Relaxed surfaces of MgIn4ON4 (Cmc21)

Miller indices refer to the conventional cell with roughly a = 17.6 Å, b = 6.0 Å, c = 5.6 Å. A slab's termination, or an adsorbate's site, needn't be the most stable one. Unless it was free, the lattice is the bulk crystal's, which may come from another functional.

A (100) slab (16 In, 4 Mg, 16 N and 4 O atoms), relaxed in r2SCAN+rVV10 with the first 16 atoms held:
40
Lattice="5.6087 0 0 0 6.0412 0 0 0 30.1897" pbc="T T F"
N 3.462 1.022 12.446
N 0.657 5.019 12.446
In 0.01 1.025 12.453
In 2.814 5.016 12.453
In 2.769 2.047 14.193
In 5.573 3.994 14.193
N 0.635 1.971 14.271
N 3.439 4.07 14.271
O 3.508 0.929 15.919
Mg 5.558 0.958 15.919
O 0.703 5.112 15.919
Mg 2.753 5.083 15.919
N 0.635 1.971 17.566
In 2.769 2.047 17.644
In 5.573 3.994 17.644
N 3.439 4.07 17.566
O 0.716 2.144 7.275
O 3.52 3.897 7.275
Mg 2.61 2.229 7.419
Mg 5.415 3.812 7.419
N 3.435 1.038 8.806
N 0.631 5.003 8.806
In 5.568 0.972 8.861
In 2.764 5.069 8.861
N 0.649 1.994 10.641
In 2.809 1.995 10.644
In 0.005 4.046 10.644
N 3.453 4.047 10.641
In 0.004 1.017 19.373
N 3.456 1.032 19.398
N 0.651 5.01 19.398
In 2.809 5.024 19.373
N 0.662 1.995 21.193
In 2.811 2.015 21.232
In 0.006 4.026 21.232
N 3.467 4.047 21.193
In 5.486 0.852 22.816
In 2.682 5.19 22.816
N 3.446 1.073 23.04
N 0.641 4.969 23.04

A (510) slab (32 In, 8 Mg, 32 N and 8 O atoms), relaxed in r2SCAN+rVV10:
80
Lattice="5.6087 0 0 0 17.454 0 0 0 24.653" pbc="T T F"
N 0.644 0.075 7.169
N 0.633 13.959 7.191
N 0.608 6.876 7.338
N 0.639 10.463 7.25
In 2.673 0.089 7.465
O 0.758 3.599 7.539
In 2.66 10.45 7.54
In 2.657 13.97 7.463
Mg 2.639 3.584 7.627
In 2.598 7.006 7.619
In 0.035 15.749 8.127
In 0 1.789 8.202
N 3.478 1.872 8.228
In 5.604 8.695 8.155
In 0.034 12.224 8.235
N 3.499 15.746 8.233
O 3.53 5.201 8.294
Mg 5.574 5.212 8.263
N 3.496 12.223 8.323
N 3.493 8.723 8.409
N 0.653 5.29 10.243
N 0.671 1.753 10.286
In 2.82 1.756 10.31
O 0.733 8.817 10.346
N 0.67 15.688 10.259
In 2.82 15.683 10.336
In 2.775 5.302 10.412
Mg 2.763 8.792 10.387
N 0.646 12.136 10.352
In 2.771 12.237 10.4
In 0.036 3.534 11.276
N 3.489 3.52 11.31
In 5.6 7.02 11.276
N 3.463 7.104 11.283
O 3.531 10.419 11.296
Mg 5.586 10.438 11.273
In 5.602 13.935 11.267
In 0.035 17.439 11.307
N 3.485 17.447 11.331
N 3.466 13.961 11.423
N 0.662 10.492 13.23
N 0.684 3.479 13.343
N 0.681 7.006 13.322
In 2.84 7.014 13.346
In 2.84 3.465 13.377
In 2.798 10.518 13.386
O 0.726 14.034 13.357
Mg 2.781 14.015 13.38
N 0.659 17.348 13.37
In 2.796 17.433 13.377
In 5.579 1.696 14.241
In 0.016 5.242 14.343
In 0.016 8.77 14.317
In 5.575 12.216 14.253
N 3.451 12.317 14.301
O 3.537 15.636 14.307
Mg 5.568 15.661 14.266
N 3.458 1.709 14.41
N 3.476 5.246 14.367
N 3.475 8.765 14.394
N 0.689 15.73 16.244
N 0.692 12.23 16.33
O 0.725 1.798 16.359
Mg 2.77 1.787 16.39
N 0.674 5.127 16.425
N 0.694 8.707 16.42
In 2.839 12.229 16.418
In 2.804 5.21 16.451
In 2.84 8.704 16.526
In 2.8 15.758 16.498
Mg 5.443 3.415 17.026
In 5.403 17.447 17.034
O 3.563 3.4 17.114
In 5.464 14.003 17.113
In 5.477 6.91 17.188
In 5.461 10.483 17.19
N 3.412 0.122 17.314
N 3.444 13.99 17.403
N 3.448 6.924 17.484
N 3.437 10.494 17.462

A (110) slab (16 In, 4 Mg, 16 N and 4 O atoms), relaxed in r2SCAN+rVV10 with the first 16 atoms held:
40
Lattice="5.6087 0 0 0 9.2554 0 0 0 25.0497" pbc="T T F"
In 5.573 1.949 10.549
N 3.439 1.9 10.646
N 0.657 3.934 10.948
In 2.814 3.927 10.947
In 5.573 7.942 11.675
N 3.439 8.041 11.722
Mg 2.753 0.673 12.142
O 0.703 0.683 12.169
In 0.01 4.596 12.886
N 3.462 4.601 12.88
N 0.657 6.626 13.215
In 2.814 6.631 13.209
O 3.508 1.289 13.926
Mg 5.558 1.299 13.953
N 0.635 3.187 14.373
In 2.769 3.285 14.42
N 3.46 2.577 7.073
In 5.501 2.758 7.337
N 0.649 4.699 7.432
In 2.689 4.427 7.627
O 3.57 8.614 8.387
Mg 5.477 8.649 8.462
N 0.658 1.231 8.619
In 2.797 1.289 8.648
In 0.019 5.329 9.384
N 3.471 5.321 9.403
N 0.653 7.336 9.747
In 2.779 7.307 9.821
In 0.023 7.266 15.192
N 3.484 7.288 15.154
N 0.659 0.037 15.423
In 2.774 9.254 15.598
In 5.605 4.011 16.299
N 3.468 3.914 16.384
In 2.685 5.868 16.497
N 0.642 5.965 16.744
In 5.433 0.833 17.176
N 3.428 0.707 17.463
Mg 2.671 2.522 17.623
O 0.764 2.599 17.693

A (310) slab (24 In, 6 Mg, 24 N and 6 O atoms), relaxed in r2SCAN+rVV10 with the first 24 atoms held:
60
Lattice="5.6087 0 0 0 12.5958 0 0 0 26.7887" pbc="T T F"
In 0.01 0.971 11.227
N 3.462 0.974 11.219
N 0.635 6.35 11.366
In 2.769 6.351 11.475
In 0.01 4.407 12.017
N 3.462 4.4 12.019
Mg 2.753 9.733 12.342
O 0.703 9.754 12.362
In 5.573 7.751 12.827
N 3.439 7.86 12.823
N 0.635 0.389 13.192
In 2.769 0.498 13.188
O 3.508 11.091 13.653
Mg 5.558 11.112 13.673
N 0.657 3.849 13.996
In 2.814 3.842 13.998
In 5.573 1.899 14.54
N 3.439 1.899 14.649
N 0.657 7.276 14.796
In 2.814 7.278 14.788
In 0.01 5.318 15.423
N 3.462 5.32 15.415
N 0.635 10.697 15.562
In 2.769 10.697 15.671
N 0.659 2.007 7.166
In 2.699 1.881 7.464
N 3.462 12.561 7.778
In 5.506 0.231 7.936
O 0.749 5.372 8.331
Mg 2.634 5.328 8.396
N 3.459 3.519 8.599
In 5.597 3.465 8.578
N 0.607 8.636 8.954
In 2.611 8.716 9.218
O 3.517 6.764 9.419
Mg 5.573 6.778 9.421
N 0.67 12.09 9.79
In 2.821 12.09 9.757
In 5.589 10.125 10.278
N 3.469 10.162 10.448
N 0.649 2.922 10.598
In 2.806 2.926 10.605
N 3.446 8.745 16.247
In 5.605 8.762 16.201
O 0.717 1.519 16.559
Mg 2.76 1.516 16.553
In 5.574 12.126 17.033
N 3.443 12.233 17.013
N 0.662 4.727 17.422
In 2.801 4.803 17.439
Mg 5.446 2.905 17.64
O 3.555 2.874 17.688
In 2.827 8.2 18.32
N 0.67 8.253 18.251
In 5.478 6.314 18.56
N 3.443 6.25 18.832
In 2.692 11.492 18.862
N 0.646 11.779 19.024
In 5.477 9.878 19.404
N 3.441 9.736 19.687

A (100) slab (32 In, 8 Mg, 32 N and 8 O atoms), relaxed in r2SCAN+rVV10:
80
Lattice="5.6087 0 0 0 12.0825 0 0 0 31.8372" pbc="T T F"
O 0.737 8.203 7.28
O 3.542 9.921 7.28
Mg 2.629 8.26 7.405
Mg 5.433 9.863 7.405
N 3.441 1.083 8.807
N 0.637 4.958 8.807
In 5.594 6.96 8.804
N 3.46 7.055 8.787
N 0.656 11.069 8.787
In 2.789 11.164 8.804
In 5.48 0.915 9.065
In 2.676 5.126 9.065
In 2.818 1.989 10.613
In 0.014 4.052 10.613
N 0.663 8.024 10.606
In 2.826 8.058 10.632
In 0.021 10.066 10.632
N 3.467 10.1 10.606
N 0.675 2.009 10.678
N 3.479 4.032 10.678
N 3.468 1.025 12.45
N 0.664 5.016 12.45
In 0.026 7.066 12.43
N 3.473 7.065 12.432
N 0.668 11.059 12.432
In 2.831 11.058 12.43
In 0.013 1.022 12.484
In 2.817 5.019 12.484
In 2.779 2.043 14.196
In 5.583 3.998 14.196
In 2.78 8.092 14.186
In 5.585 10.032 14.186
N 0.646 1.976 14.284
N 3.451 4.065 14.284
N 0.645 8.009 14.261
N 3.45 10.115 14.261
O 3.518 0.924 15.919
Mg 5.565 0.953 15.919
O 0.714 5.117 15.919
Mg 2.761 5.088 15.919
O 3.517 6.975 15.919
Mg 5.569 7.005 15.919
O 0.713 11.149 15.919
Mg 2.765 11.119 15.919
N 0.646 1.976 17.553
In 2.779 2.043 17.641
In 5.583 3.998 17.641
N 3.451 4.065 17.553
N 0.645 8.009 17.576
N 3.45 10.115 17.576
In 2.78 8.092 17.651
In 5.585 10.032 17.651
In 0.013 1.022 19.353
N 3.468 1.025 19.387
N 0.664 5.016 19.387
In 2.817 5.019 19.353
In 0.026 7.066 19.407
N 3.473 7.065 19.405
N 0.668 11.059 19.405
In 2.831 11.058 19.407
N 0.675 2.009 21.159
In 2.818 1.989 21.224
N 3.479 4.032 21.159
In 0.014 4.052 21.224
N 0.663 8.024 21.231
In 2.826 8.058 21.206
In 0.021 10.066 21.206
N 3.467 10.1 21.231
In 5.48 0.915 22.772
In 2.676 5.126 22.772
N 3.441 1.083 23.03
N 0.637 4.958 23.03
In 5.594 6.96 23.033
In 2.789 11.164 23.033
N 3.46 7.055 23.05
N 0.656 11.069 23.05
Mg 2.629 8.26 24.433
Mg 5.433 9.863 24.433
O 0.737 8.203 24.557
O 3.542 9.921 24.557
